Relaxed structures: I41/amd Sn(100) on Fm-3m Ir2P(110)

6 cells of Sn(100) on 5 of Ir2P(110), with [01-1] along [1-1-2]; the film is strained by +2.0% and −4.9% in the plane and +1.1% along its normal. The learned potential PET-MAD placed the film on the substrate, for up to three pairs of terminations. DFT then relaxed up to 6 Å on each side of the interface, with the rest of the substrate held and the rest of the film rigid, and the same atoms of each slab alone.

The interface (Ir60P30Sn48), relaxed in r2SCAN+rVV10:
138
Lattice="3.911 5.531 0 -11.733 11.0619 0 0 0 34.56" pbc="T T F"
P -1.952 2.77 6.735
P 1.959 2.77 6.735
P -5.863 8.301 6.735
P -1.952 8.301 6.735
P -5.863 13.832 6.735
Ir 0.003 1.362 6.752
Ir -3.907 4.173 6.753
Ir 0.004 4.173 6.753
Ir -3.908 6.893 6.752
Ir 0.003 6.893 6.752
Ir -7.818 9.704 6.753
Ir -3.907 9.704 6.753
Ir -7.819 12.424 6.752
Ir -3.908 12.424 6.752
Ir -7.818 15.235 6.753
P -3.907 5.533 8.637
P 0.004 5.533 8.637
P -11.729 11.064 8.637
P -7.818 11.064 8.637
P -3.907 11.064 8.637
Ir -1.953 4.148 8.673
Ir 1.958 4.148 8.673
Ir -5.863 6.915 8.671
Ir -1.952 6.915 8.671
Ir 1.959 6.915 8.671
Ir -9.775 9.679 8.673
Ir -5.864 9.679 8.673
Ir -1.953 9.679 8.673
Ir -9.774 12.447 8.671
Ir -5.863 12.447 8.671
Ir 0.002 1.382 10.607
P -1.953 2.767 10.623
P 1.958 2.767 10.623
Ir -3.909 4.149 10.607
Ir 0.002 4.149 10.607
Ir -3.909 6.913 10.607
Ir 0.002 6.913 10.607
P -5.864 8.298 10.623
P -1.953 8.298 10.623
Ir -7.82 9.68 10.607
Ir -3.909 9.68 10.607
Ir -7.82 12.444 10.607
Ir -3.909 12.444 10.607
P -5.864 13.829 10.623
Ir -7.82 15.211 10.607
P -0.001 0.009 12.53
P -7.823 11.065 12.528
P -3.906 11.054 12.524
Ir -1.961 4.155 12.597
Ir 1.95 4.163 12.572
P -3.897 5.528 12.559
P -0.003 5.536 12.555
Ir -5.865 6.904 12.566
Ir -1.945 6.918 12.585
Ir 1.956 6.923 12.592
Ir -9.772 9.688 12.56
Ir -5.867 9.684 12.562
Ir -1.931 9.678 12.605
Ir -9.769 12.446 12.568
Ir -5.881 12.439 12.553
Ir 0.041 1.426 14.507
P 1.97 2.79 14.535
Ir 0.008 4.156 14.543
Ir -3.911 6.894 14.518
Ir 0.002 6.944 14.547
P -5.877 8.271 14.512
Ir -3.937 9.632 14.498
Ir -7.826 9.658 14.493
Ir -7.813 12.474 14.509
Ir -3.945 12.458 14.464
P -5.873 13.836 14.521
Ir -7.812 15.208 14.485
P -1.933 2.778 14.591
Ir -3.885 4.115 14.6
P -1.957 8.285 14.592
P -3.943 11.054 16.239
P -11.708 11.087 16.277
P -7.837 11.057 16.285
P -3.914 5.509 16.398
P 0.068 5.591 16.36
Ir -5.909 6.914 16.515
Ir 2.012 4.149 16.595
Ir -2.054 6.92 16.627
Ir 2.023 6.914 16.596
Ir -9.818 9.673 16.604
Ir -5.963 9.692 16.63
Ir -2.024 9.718 16.634
Ir -5.823 12.443 16.634
Ir -1.774 4.173 16.743
Ir -9.696 12.425 16.658
Sn -4.14 8.246 18.006
Sn -7.886 8.408 18.077
Sn -7.757 13.724 18.076
Sn 0.326 2.798 18.195
Sn -2.565 2.6 18.885
Sn -1.364 8.525 18.957
Sn -5.624 11.039 19.016
Sn -2.679 11.268 19.026
Sn 2.466 5.275 19.146
Sn -1.545 5.541 19.148
Sn -10.116 10.998 19.08
Sn -4.121 6.346 20.257
Sn -8.372 8.865 20.992
Sn -7.32 13.515 21.019
Sn 0.774 3.427 21.211
Sn -1.933 2.088 21.735
Sn -6.243 10.815 21.93
Sn -1.955 8.809 21.973
Sn -9.705 11.842 22.058
Sn -0.561 5.997 22.177
Sn -4.901 8.226 22.221
Sn 3.272 4.857 22.339
Sn -3.327 11.829 22.334
Sn -3.244 4.654 22.479
Sn 1.202 2.25 25.075
Sn -2.497 3.212 25.074
Sn -0.102 5.015 25.075
Sn -3.8 5.977 25.074
Sn 2.718 5.977 25.074
Sn -7.924 7.78 25.075
Sn -1.405 7.78 25.075
Sn -5.104 8.743 25.074
Sn -9.227 10.546 25.075
Sn -2.709 10.546 25.075
Sn -6.408 11.508 25.074
Sn -7.711 14.274 25.074
Sn -2.05 2.215 27.904
Sn 0.74 3.249 27.911
Sn -3.353 4.981 27.904
Sn 3.165 4.981 27.904
Sn -0.563 6.015 27.911
Sn -4.657 7.746 27.904
Sn -8.385 8.78 27.911
Sn -1.867 8.78 27.911
Sn -5.961 10.512 27.904
Sn -9.689 11.546 27.911
Sn -3.171 11.546 27.911
Sn -7.264 13.277 27.904

The strained slab of I41/amd Sn(100) alone (Sn48), relaxed in r2SCAN+rVV10:
48
Lattice="3.911 5.531 0 -11.733 11.0619 0 0 0 22.4" pbc="T T F"
Sn 1.283 2.084 6.949
Sn -7.841 7.615 6.95
Sn -9.146 10.381 6.949
Sn -2.605 3.416 6.959
Sn -0.021 4.85 6.951
Sn -3.907 6.182 6.96
Sn 2.609 6.182 6.961
Sn -1.324 7.615 6.951
Sn -5.21 8.947 6.961
Sn -2.627 10.381 6.95
Sn -6.514 11.713 6.961
Sn -7.819 14.479 6.962
Sn -2.019 2.185 9.72
Sn 0.729 3.279 9.718
Sn 3.195 4.95 9.722
Sn -3.322 4.95 9.721
Sn -0.574 6.045 9.719
Sn -4.625 7.715 9.722
Sn -8.396 8.81 9.718
Sn -1.877 8.81 9.719
Sn -5.929 10.481 9.722
Sn -9.7 11.575 9.718
Sn -3.181 11.576 9.719
Sn -7.234 13.246 9.722
Sn 1.205 2.252 12.668
Sn -2.494 3.215 12.667
Sn -0.099 5.018 12.668
Sn -3.798 5.98 12.667
Sn 2.721 5.98 12.667
Sn -7.921 7.783 12.668
Sn -1.403 7.783 12.668
Sn -5.101 8.746 12.667
Sn -9.225 10.549 12.668
Sn -2.706 10.549 12.668
Sn -6.405 11.511 12.667
Sn -7.709 14.277 12.667
Sn -2.047 2.218 15.497
Sn 0.743 3.252 15.504
Sn -3.351 4.984 15.497
Sn 3.167 4.984 15.497
Sn -0.561 6.018 15.504
Sn -4.655 7.749 15.497
Sn -8.383 8.783 15.504
Sn -1.865 8.783 15.504
Sn -5.958 10.515 15.497
Sn -9.687 11.549 15.504
Sn -3.168 11.549 15.504
Sn -7.262 13.28 15.497
